Relaxed structures from a DFT study of As on Al's site in ScAl7N8 (Cm)

They can include metastable forms and reference structures, such as a clean host or a free molecule. Learned potentials proposed many of the starting structures, and made any amorphous part.

A periodic cell (Al27AsN32Sc4, charge -4), relaxed in HSE06:
64
Lattice="-5.0116 6.3218 5.4805 5.0116 6.3218 -5.4805 -5.0257 6.3218 -5.484" pbc="T T T"
Al 0.015 11.064 -8.165
N -0.679 9.498 -7.466
Al -2.531 9.469 -7.338
Al -2.482 12.647 -7.276
N -0.573 12.647 -7.288
N -3.121 6.325 -5.465
Sc -0.04 9.206 -5.511
Al -4.943 9.392 -5.496
N 2.043 9.418 -5.472
N -3.031 9.458 -5.501
N -2.966 12.647 -5.453
N -3.032 15.835 -5.501
Al -4.944 15.902 -5.496
N 2.555 6.325 -5.403
Sc -5.062 12.647 -5.249
N -5.629 10.808 -4.641
Al -2.407 11.037 -4.591
N -0.533 11.092 -4.62
Al -2.407 14.258 -4.591
N -5.63 14.486 -4.641
Al -2.534 7.842 -4.492
Al 2.633 7.909 -4.497
N -5.511 7.998 -4.438
N -5.51 17.297 -4.438
N -0.772 8.01 -4.189
Al -4.99 10.954 -2.881
N -5.753 12.647 -2.859
Al -4.99 14.34 -2.881
N -3.06 11 -2.815
Al -0.003 11.076 -2.827
N -3.059 14.295 -2.815
N 1.931 4.762 -2.694
Al -4.996 7.909 -2.684
N 1.931 7.888 -2.694
N -3.119 4.751 -2.622
Al 0.009 4.754 -2.617
N -3.119 7.899 -2.622
Al 0.009 7.896 -2.617
N -0.669 12.647 -2.106
N -5.691 9.476 -1.985
Al -7.543 9.504 -1.858
Al -7.456 12.647 -1.875
N -0.525 3.079 -1.786
Al -2.431 3.152 -1.818
Al -2.47 6.325 -1.782
N -0.583 6.325 -1.756
Al -2.431 9.499 -1.817
N -0.526 9.571 -1.787
Al -2.617 12.647 -1.82
As -5.125 12.649 -0.9
Sc -0.217 12.647 -0.083
Al -4.967 6.325 0.009
N -2.969 9.555 0.009
Sc -5.051 9.767 -0.03
N -3.014 6.325 0.054
Al -2.468 4.679 0.934
N -5.544 7.88 0.86
Al -2.468 7.972 0.934
Al -7.547 11.129 0.989
Al -2.378 11.064 0.983
N -5.786 10.96 1.292
N -3.121 4.729 2.73
Al -5.015 7.896 2.654
N -3.12 7.921 2.73

A periodic cell (Al27AsN32Sc4, charge +2), relaxed in DD-RSH-CAM:
64
Lattice="-5.0116 6.3218 5.4805 5.0116 6.3218 -5.4805 -5.0257 6.3218 -5.484" pbc="T T T"
Al 0.018 11.054 -8.22
N -0.631 9.493 -7.409
Al -2.521 9.48 -7.322
Al -2.437 12.642 -7.302
N -0.527 12.641 -7.305
Al -2.52 15.804 -7.324
N -2.947 6.321 -5.482
N 1.867 6.322 -5.466
Al -5 9.487 -5.458
N -3.034 9.476 -5.464
Sc -0.006 9.523 -5.494
N 2.049 9.486 -5.485
N -2.97 12.642 -5.485
Al -4.999 15.797 -5.459
N -3.033 15.809 -5.465
As 0.026 6.314 -5.445
N -0.562 7.743 -4.548
Al -2.516 7.888 -4.544
N -5.613 7.982 -4.508
Al 2.56 7.967 -4.512
N -5.606 10.978 -4.482
Al -2.473 11.083 -4.545
N -0.589 11.152 -4.49
Al -2.473 14.202 -4.544
N -5.607 14.307 -4.483
N -5.616 17.302 -4.51
N -3.076 4.727 -2.74
Al 0.047 4.769 -2.704
N 1.936 4.753 -2.729
Al -4.993 7.908 -2.737
N -3.075 7.914 -2.741
Al 0.047 7.871 -2.703
N 1.936 7.887 -2.73
Al -4.971 10.991 -2.746
N -3.084 11.046 -2.723
Al 0.024 11.083 -2.733
N -3.085 14.238 -2.722
Al -4.972 14.295 -2.747
N -0.627 6.32 -1.951
N -5.642 9.47 -1.928
Al -2.506 12.642 -1.897
N -0.638 12.643 -1.914
Al -2.435 3.168 -1.83
N -0.521 3.174 -1.842
Al -2.518 6.321 -1.845
Al -2.434 9.473 -1.83
N -0.52 9.467 -1.843
Al -7.506 12.643 -1.826
N -5.526 12.643 -1.723
Al -4.984 6.321 0.03
N -3.028 6.319 0.013
Sc -0.01 6.321 -0.001
Sc -5.016 9.44 -0.014
N -2.961 9.475 -0.004
Sc -10.024 12.641 -0.003
Al -2.466 4.734 0.946
Al -2.467 7.905 0.946
Al -7.53 11.075 0.937
N -5.577 11.212 0.935
N -5.602 7.812 0.99
Al -2.455 10.997 0.968
Al -4.987 7.881 2.747
N -3.07 4.759 2.764
N -3.07 7.882 2.764

A periodic cell (Al27AsN32Sc4, charge +1, net moment 1 μB), relaxed in DD-RSH-CAM:
64
Lattice="-5.0116 6.3218 5.4805 5.0116 6.3218 -5.4805 -5.0257 6.3218 -5.484" pbc="T T T"
Al 0.024 11.051 -8.208
N -0.627 9.481 -7.412
Al -2.514 9.468 -7.32
Al -2.434 12.642 -7.287
N -0.524 12.642 -7.296
Al -4.984 9.453 -5.471
N -3.016 9.463 -5.459
Sc -0.018 9.483 -5.484
N 2.037 9.463 -5.478
N -2.973 12.642 -5.475
Al -4.984 15.831 -5.471
N -3.017 15.822 -5.458
As 0.03 6.32 -5.391
N 1.972 6.32 -5.4
Sc -5.043 12.642 -5.437
Al -2.499 7.875 -4.526
Al 2.573 7.949 -4.492
N -5.591 7.971 -4.496
N -5.616 10.92 -4.548
Al -2.472 11.08 -4.541
N -0.593 11.144 -4.506
Al -2.472 14.204 -4.541
N -5.616 14.364 -4.548
N -5.591 17.313 -4.496
N -0.562 7.777 -4.433
Al -4.996 10.998 -2.807
Al -4.996 14.286 -2.807
N -3.074 4.729 -2.72
N 1.948 4.75 -2.7
Al 0.054 4.76 -2.65
Al -4.987 7.911 -2.727
N -3.074 7.911 -2.72
Al 0.054 7.881 -2.651
N 1.948 7.891 -2.7
N -3.09 11.045 -2.726
Al 0.01 11.081 -2.745
N -3.09 14.24 -2.726
N -5.649 12.642 -2.179
N -0.614 6.32 -1.895
N -5.64 9.481 -1.932
Al -7.499 12.642 -1.9
Al -2.524 12.642 -1.869
N -0.645 12.642 -1.925
N -0.53 3.149 -1.828
Al -2.444 3.155 -1.819
Al -2.505 6.32 -1.827
Al -7.527 9.494 -1.84
Al -2.445 9.485 -1.819
N -0.531 9.491 -1.828
Al -4.982 6.32 0.033
N -3.028 6.32 0.021
Sc -5.03 9.48 -0.003
N -2.975 9.499 0.003
Sc -10.014 12.642 -0.013
N -7.931 12.642 -0.029
Al -2.471 4.715 0.937
Al -2.471 7.925 0.938
N -5.604 7.818 0.975
Al -2.438 11.013 0.988
Al -7.511 11.087 0.954
N -5.573 11.185 1.048
N -3.105 4.735 2.742
Al -5.001 7.881 2.735
N -3.105 7.906 2.742

A periodic cell (Al27AsN32Sc4), relaxed in DD-RSH-CAM:
64
Lattice="-5.0116 6.3218 5.4805 5.0116 6.3218 -5.4805 -5.0257 6.3218 -5.484" pbc="T T T"
Al 0.036 11.024 -8.177
N -0.639 9.466 -7.38
Al -2.528 9.492 -7.332
Al -2.454 12.642 -7.328
N -0.543 12.642 -7.312
Al -2.527 15.792 -7.331
N 2.686 6.322 -5.467
Sc -0.015 9.436 -5.465
Al -4.976 9.522 -5.459
N -3.05 9.514 -5.482
N 2.061 9.457 -5.472
Sc -5.02 12.642 -5.487
N -2.957 12.642 -5.494
Al -4.976 15.763 -5.459
N -3.051 15.77 -5.482
As -0.048 6.316 -5.43
N -0.755 7.776 -4.487
Al -2.643 7.883 -4.542
Al 2.681 7.922 -4.536
N -5.613 10.999 -4.493
Al -2.471 11.083 -4.542
N -0.588 11.125 -4.529
Al -2.472 14.201 -4.542
N -5.614 14.286 -4.493
N -5.483 8.079 -4.449
N -5.483 17.207 -4.45
N 1.926 4.759 -2.761
N 1.927 7.882 -2.761
Al 0.046 11.063 -2.772
N -3.088 4.718 -2.683
Al 0.007 4.768 -2.734
Al -4.975 7.939 -2.697
N -3.087 7.922 -2.684
Al 0.009 7.871 -2.734
Al -5.013 11.044 -2.731
N -3.091 11.071 -2.716
Al -5.014 14.241 -2.73
N -3.091 14.213 -2.716
N -0.523 12.642 -2.046
N -0.627 6.32 -1.933
N -5.65 9.496 -1.899
Al -2.446 3.144 -1.817
N -0.53 3.167 -1.839
Al -2.518 6.32 -1.832
Al -2.445 9.497 -1.817
N -0.53 9.473 -1.84
Al -7.603 12.642 -1.828
N -5.701 12.642 -1.827
Al -2.395 12.642 -1.845
Al -4.998 6.32 0.021
N -3.042 6.32 0.02
Sc -5.026 9.526 0.016
N -2.95 9.506 0.008
N -8.078 12.642 -0.008
Sc -0.174 12.643 -0.007
Al -2.468 4.72 0.939
Al -2.468 7.921 0.939
Al -2.332 11.043 0.943
Al -7.659 11.078 0.94
N -5.6 7.837 0.951
N -5.772 11.183 0.996
N -3.08 4.722 2.736
Al -4.966 7.899 2.709
N -3.08 7.918 2.736

A periodic cell (Al27AsN32Sc4, charge -1, net moment 1 μB), relaxed in DD-RSH-CAM:
64
Lattice="-5.0116 6.3218 5.4805 5.0116 6.3218 -5.4805 -5.0257 6.3218 -5.484" pbc="T T T"
Al 0.02 11.026 -8.159
N -0.659 9.461 -7.392
Al -2.539 9.491 -7.331
Al -2.462 12.648 -7.321
N -0.553 12.642 -7.302
Al -2.538 15.801 -7.318
N -3.056 6.338 -5.486
N 2.631 6.345 -5.46
Sc 4.837 6.335 -5.48
Sc -0.016 9.423 -5.455
Al -4.982 9.511 -5.46
N -3.067 9.517 -5.491
N 2.071 9.463 -5.464
Sc -5.019 12.64 -5.47
N -2.957 12.648 -5.489
N -3.068 15.784 -5.468
Al -4.988 15.784 -5.443
Al -2.456 11.075 -4.554
Al -2.559 7.901 -4.521
Al 2.655 7.936 -4.517
N -5.612 10.981 -4.504
N -0.58 11.147 -4.531
Al -2.466 14.215 -4.544
N -5.609 14.3 -4.499
N -0.743 7.963 -4.362
N -5.505 8.071 -4.446
N -5.496 17.238 -4.436
N 1.915 4.764 -2.76
Al 0.032 11.063 -2.77
N -3.108 4.723 -2.663
Al -0.013 4.779 -2.728
Al -4.988 7.934 -2.697
N -3.109 7.92 -2.665
Al 0.004 7.899 -2.718
N 1.931 7.89 -2.732
Al -5.004 11.026 -2.737
N -3.071 11.061 -2.736
Al -5.028 14.242 -2.739
N -3.096 14.218 -2.713
N -5.722 12.627 -1.968
N -0.533 12.652 -2.033
N -0.628 6.328 -1.904
N -5.673 9.485 -1.915
Al -2.399 12.639 -1.855
Al -2.449 3.149 -1.805
N -0.538 3.165 -1.83
Al -2.517 6.328 -1.821
Al -2.428 9.492 -1.817
N -0.521 9.507 -1.787
Al -7.6 12.651 -1.84
As -4.948 12.339 -0.167
Al -4.999 6.332 0.028
N -3.042 6.324 0.031
N -2.918 9.494 0.015
Sc -4.997 9.56 -0.01
Al -2.466 4.719 0.945
N -5.599 7.854 0.947
Al -2.462 7.921 0.942
Al -2.344 11.044 0.942
Al -7.654 11.09 0.959
N -5.803 11.134 1.049
N -3.097 4.726 2.739
Al -4.98 7.911 2.702
N -3.099 7.923 2.731

A periodic cell (Al27AsN32Sc4, charge -2), relaxed in DD-RSH-CAM:
64
Lattice="-5.0116 6.3218 5.4805 5.0116 6.3218 -5.4805 -5.0257 6.3218 -5.484" pbc="T T T"
Al 0.026 11.017 -8.143
N -0.666 9.447 -7.396
Al -2.542 9.48 -7.332
Al -2.467 12.639 -7.316
N -0.563 12.627 -7.298
Al -2.546 15.8 -7.317
N -3.042 6.35 -5.489
N 2.626 6.312 -5.468
N 2.082 9.442 -5.461
Al -5 9.496 -5.471
N -3.101 9.522 -5.516
N -2.952 12.644 -5.485
N -3.052 15.796 -5.457
Sc -0.02 9.357 -5.438
Sc -5.015 12.625 -5.442
Al -4.97 15.799 -5.419
Al -2.432 11.048 -4.572
N -0.558 11.154 -4.562
Al -2.451 14.218 -4.551
Al -2.59 7.929 -4.496
Al 2.642 7.91 -4.524
N -5.511 8.041 -4.457
N -5.615 10.951 -4.509
N -5.601 14.309 -4.513
N -5.493 17.244 -4.413
N -0.87 8.211 -4.177
N 1.923 4.757 -2.757
N -3.039 11.034 -2.766
Al 0.024 11.053 -2.788
Al -5.028 14.236 -2.752
N -3.095 4.718 -2.661
Al -0.003 4.788 -2.728
Al -5.012 7.914 -2.694
Al -0.002 7.928 -2.674
N 1.927 7.88 -2.73
Al -4.99 11.013 -2.725
N -3.089 14.209 -2.72
N -3.153 7.901 -2.629
N -5.744 12.623 -2.106
N -0.534 12.654 -2.049
N -0.621 6.331 -1.881
N -5.697 9.463 -1.942
Al -2.397 12.617 -1.873
Al -7.588 12.651 -1.853
Al -2.449 3.137 -1.803
N -0.544 3.159 -1.839
Al -2.513 6.324 -1.812
Al -2.405 9.472 -1.828
N -0.501 9.54 -1.727
As -4.86 12.291 -0.292
Al -4.989 6.338 0.025
N -3.03 6.313 0.036
N -2.9 9.481 0.013
Sc -4.981 9.61 -0.047
Sc -0.159 12.636 -0.014
Al -2.466 4.702 0.949
N -5.591 7.868 0.93
Al -2.455 7.917 0.935
Al -2.339 11.022 0.944
Al -7.603 11.11 0.958
N -5.764 11.144 1.067
N -3.108 4.718 2.737
Al -4.982 7.916 2.682
N -3.104 7.923 2.719

A periodic cell (Al27AsN32Sc4, charge -3, net moment 1 μB), relaxed in DD-RSH-CAM:
64
Lattice="-5.0116 6.3218 5.4805 5.0116 6.3218 -5.4805 -5.0257 6.3218 -5.484" pbc="T T T"
Al 0.006 11.033 -8.133
N -0.685 9.459 -7.414
Al -2.547 9.469 -7.322
Al -2.471 12.642 -7.294
N -0.573 12.642 -7.284
Al -2.546 15.815 -7.322
Sc -0.003 9.256 -5.472
N 2.089 9.434 -5.457
N -3.072 9.485 -5.493
N -2.95 12.641 -5.47
N -3.07 15.8 -5.492
N 2.612 6.32 -5.412
Al -4.975 9.456 -5.443
Sc -5.021 12.642 -5.385
Al -4.974 15.829 -5.442
Al -2.411 11.035 -4.583
N -0.541 11.107 -4.588
Al -2.412 14.247 -4.583
Al -2.565 7.885 -4.481
Al 2.659 7.921 -4.496
N -5.616 10.915 -4.547
N -5.616 14.368 -4.547
N -5.495 8.02 -4.416
N -5.495 17.264 -4.415
N -0.829 8.092 -4.184
Al -4.999 11.008 -2.784
N -3.046 11.018 -2.794
Al 0.001 11.049 -2.804
Al -5 14.277 -2.785
N -3.047 14.264 -2.793
N 1.928 4.756 -2.711
Al -5.007 7.928 -2.653
N 1.928 7.884 -2.711
N -3.139 4.738 -2.611
Al -0.003 4.737 -2.647
N -3.141 7.901 -2.611
Al -0.003 7.904 -2.646
N -5.785 12.643 -2.338
N -0.579 12.642 -2.056
N -5.697 9.502 -1.933
Al -7.587 12.642 -1.883
Al -2.467 12.641 -1.866
N -0.524 3.099 -1.75
Al -2.425 3.151 -1.813
Al -2.5 6.32 -1.79
N -0.606 6.32 -1.822
Al -2.423 9.488 -1.814
N -0.523 9.542 -1.748
As -4.743 12.639 -0.64
Al -4.977 6.32 0.025
N -2.922 9.527 0.023
Sc -5.014 9.706 0.008
N -8.039 12.642 -0.018
Sc -0.169 12.641 -0.021
N -3.021 6.32 0.053
Al -2.468 4.694 0.942
N -5.553 7.856 0.893
Al -2.468 7.946 0.941
Al -2.353 11.041 0.984
Al -7.575 11.079 0.999
N -5.835 10.879 1.291
N -3.131 4.713 2.724
Al -5.011 7.913 2.676
N -3.131 7.928 2.723

A periodic cell (Al27AsN32Sc4, charge -4), relaxed in DD-RSH-CAM:
64
Lattice="-5.0116 6.3218 5.4805 5.0116 6.3218 -5.4805 -5.0257 6.3218 -5.484" pbc="T T T"
Al 0.014 11.062 -8.167
N -0.679 9.498 -7.466
Al -2.531 9.47 -7.339
Al -2.482 12.647 -7.279
N -0.573 12.647 -7.289
N -3.121 6.325 -5.458
Sc -0.04 9.217 -5.51
Al -4.947 9.396 -5.493
N 2.043 9.418 -5.473
N -3.035 9.463 -5.503
N -2.967 12.647 -5.456
N -3.035 15.831 -5.504
Al -4.947 15.898 -5.493
N 2.569 6.325 -5.405
Sc -5.063 12.647 -5.257
N -5.628 10.811 -4.639
Al -2.407 11.039 -4.591
N -0.535 11.097 -4.615
Al -2.408 14.255 -4.591
N -5.629 14.483 -4.639
Al -2.532 7.847 -4.49
Al 2.636 7.908 -4.501
N -5.512 8.002 -4.437
N -5.512 17.292 -4.437
N -0.779 8.031 -4.182
Al -4.991 10.954 -2.883
N -5.747 12.647 -2.853
Al -4.991 14.34 -2.883
N -3.059 11.001 -2.816
Al -0.001 11.077 -2.824
N -3.059 14.294 -2.816
N 1.931 4.762 -2.696
Al -4.997 7.911 -2.686
N 1.931 7.889 -2.696
N -3.123 4.751 -2.62
Al 0.006 4.752 -2.62
N -3.122 7.9 -2.62
Al 0.006 7.899 -2.62
N -0.659 12.647 -2.101
N -5.691 9.475 -1.985
Al -7.543 9.502 -1.859
Al -7.458 12.647 -1.878
N -0.525 3.077 -1.781
Al -2.429 3.152 -1.82
Al -2.474 6.325 -1.783
N -0.588 6.325 -1.762
Al -2.429 9.499 -1.819
N -0.525 9.573 -1.782
Al -2.605 12.647 -1.82
As -5.13 12.649 -0.907
Sc -0.214 12.647 -0.075
Al -4.97 6.325 0.01
N -2.968 9.554 0.008
Sc -5.051 9.755 -0.03
N -3.014 6.325 0.054
Al -2.465 4.677 0.933
N -5.547 7.875 0.865
Al -2.465 7.974 0.933
Al -7.544 11.125 0.99
Al -2.376 11.064 0.979
N -5.792 10.94 1.299
N -3.118 4.728 2.727
Al -5.012 7.895 2.656
N -3.118 7.923 2.727
